Relaxed crystal structures

LiBeMoO3 (Pc), relaxed in r2SCAN+U:
{"group": "Pc", "cell": {"a": 7.602, "b": 2.871, "c": 5.015, "beta": 103}, "sites": [["Li", "2a", 0, 0.2479, 0], ["Be", "2a", 0.2604, 0.2581, 0.759], ["Mo", "2a", 0.6506, 0.2097, 0.2188], ["O", "2a", 0.188, 0.2434, 0.4004], ["O", "2a", 0.479, 0.2818, 0.8312], ["O", "2a", 0.8281, 0.2812, 0.6079]]}

Li2BeMo2O5 (Cm), relaxed in r2SCAN+U:
{"group": "Cm", "cell": {"a": 4.959, "b": 3.095, "c": 12.373, "beta": 90.02}, "sites": [["Li", "2a", 0, 0, 0], ["Li", "2a", 0.3343, 0, 0.4118], ["Be", "2a", 0.3664, 0, 0.8457], ["Mo", "2a", 0.0004, 0, 0.6178], ["Mo", "2a", 0.6683, 0, 0.2058], ["O", "2a", 0.0161, 0, 0.3073], ["O", "2a", 0.3206, 0, 0.1042], ["O", "2a", 0.349, 0, 0.716], ["O", "2a", 0.6526, 0, 0.5163], ["O", "2a", 0.6885, 0, 0.889]]}

Li2AlMoO4 (Pc), relaxed in r2SCAN+U:
{"group": "Pc", "cell": {"a": 10.126, "b": 2.85, "c": 5.026, "beta": 93.55}, "sites": [["Li", "2a", 0, 0.2392, 0], ["Li", "2a", 0.4752, 0.241, 0.5549], ["Al", "2a", 0.2458, 0.2503, 0.8536], ["Mo", "2a", 0.7434, 0.2912, 0.5991], ["O", "2a", 0.1483, 0.2508, 0.5124], ["O", "2a", 0.3467, 0.2505, 0.2027], ["O", "2a", 0.6137, 0.2177, 0.9101], ["O", "2a", 0.8744, 0.2169, 0.288]]}

Li2AlRhO4 (Cm), no spin, relaxed in r2SCAN+U:
{"group": "Cm", "cell": {"a": 5.058, "b": 2.871, "c": 9.817, "beta": 93.57}, "sites": [["Li", "2a", 0, 0, 0], ["Li", "2a", 0.442, 0, 0.51], ["Al", "2a", 0.1411, 0, 0.7456], ["Rh", "2a", 0.3946, 0, 0.2486], ["O", "2a", 0.0787, 0, 0.367], ["O", "2a", 0.4818, 0, 0.8454], ["O", "2a", 0.7109, 0, 0.1272], ["O", "2a", 0.7915, 0, 0.6415]]}

Li3AlMo2O6 (R3m), relaxed in r2SCAN+U:
{"group": "R3m", "cell": {"a": 2.856, "c": 45.984}, "sites": [["O", "3a", 0, 0, 0], ["Al", "3a", 0, 0, 0.6887], ["O", "3a", 0, 0, 0.3771], ["Li", "3a", 0, 0, 0.0735], ["O", "3a", 0, 0, 0.7676], ["Mo", "3a", 0, 0, 0.4635], ["O", "3a", 0, 0, 0.1594], ["Li", "3a", 0, 0, 0.5224], ["O", "3a", 0, 0, 0.8831], ["Mo", "3a", 0, 0, 0.2457], ["O", "3a", 0, 0, 0.6083], ["Li", "3a", 0, 0, 0.3046]]}

Li3AlMo2O6 (P1), relaxed in r2SCAN+U:
{"group": "P1", "cell": {"a": 2.882, "b": 2.925, "c": 15.206, "alpha": 85.58, "beta": 85.22, "gamma": 63.55}, "sites": [["Li", "1a", 0, 0, 0], ["Li", "1a", 0.1485, 0.244, 0.3097], ["Li", "1a", 0.588, 0.1091, 0.6543], ["Al", "1a", 0.5422, 0.6637, 0.1536], ["Mo", "1a", 0.7637, 0.8759, 0.4769], ["Mo", "1a", 0.9399, 0.3211, 0.8225], ["O", "1a", 0.0787, 0.21, 0.5601], ["O", "1a", 0.2241, 0.3683, 0.0871], ["O", "1a", 0.3124, 0.6905, 0.7378], ["O", "1a", 0.4473, 0.55, 0.3922], ["O", "1a", 0.5719, 0.9434, 0.9057], ["O", "1a", 0.8489, 0.9795, 0.2175]]}

LiScMo3O8 (P3m1), relaxed in r2SCAN:
{"group": "P3m1", "cell": {"a": 5.719, "c": 4.96}, "sites": [["Li", "1a", 0, 0, 0], ["Sc", "1b", "1/3", "2/3", 0.0287], ["Mo", "3d", 0.8129, 0.1871, 0.555], ["O", "1a", 0, 0, 0.361], ["O", "1c", "2/3", "1/3", 0.8387], ["O", "3d", 0.1608, 0.8392, 0.7848], ["O", "3d", 0.499, 0.501, 0.3149]]}

Li3AlMo2O6 (C2/m), relaxed in r2SCAN+U:
{"group": "C2/m", "cell": {"a": 5.191, "b": 2.909, "c": 14.919, "beta": 90.31}, "sites": [["Al", "2a", 0, 0, 0], ["O", "4i", 0.6655, 0, 0.0662], ["Li", "4i", 0.3259, 0, 0.1566], ["O", "4i", -0.0109, 0, 0.2429], ["Mo", "4i", 0.6632, 0, 0.3282], ["O", "4i", 0.3373, 0, 0.4135], ["Li", "2c", 0, 0, 0.5]]}
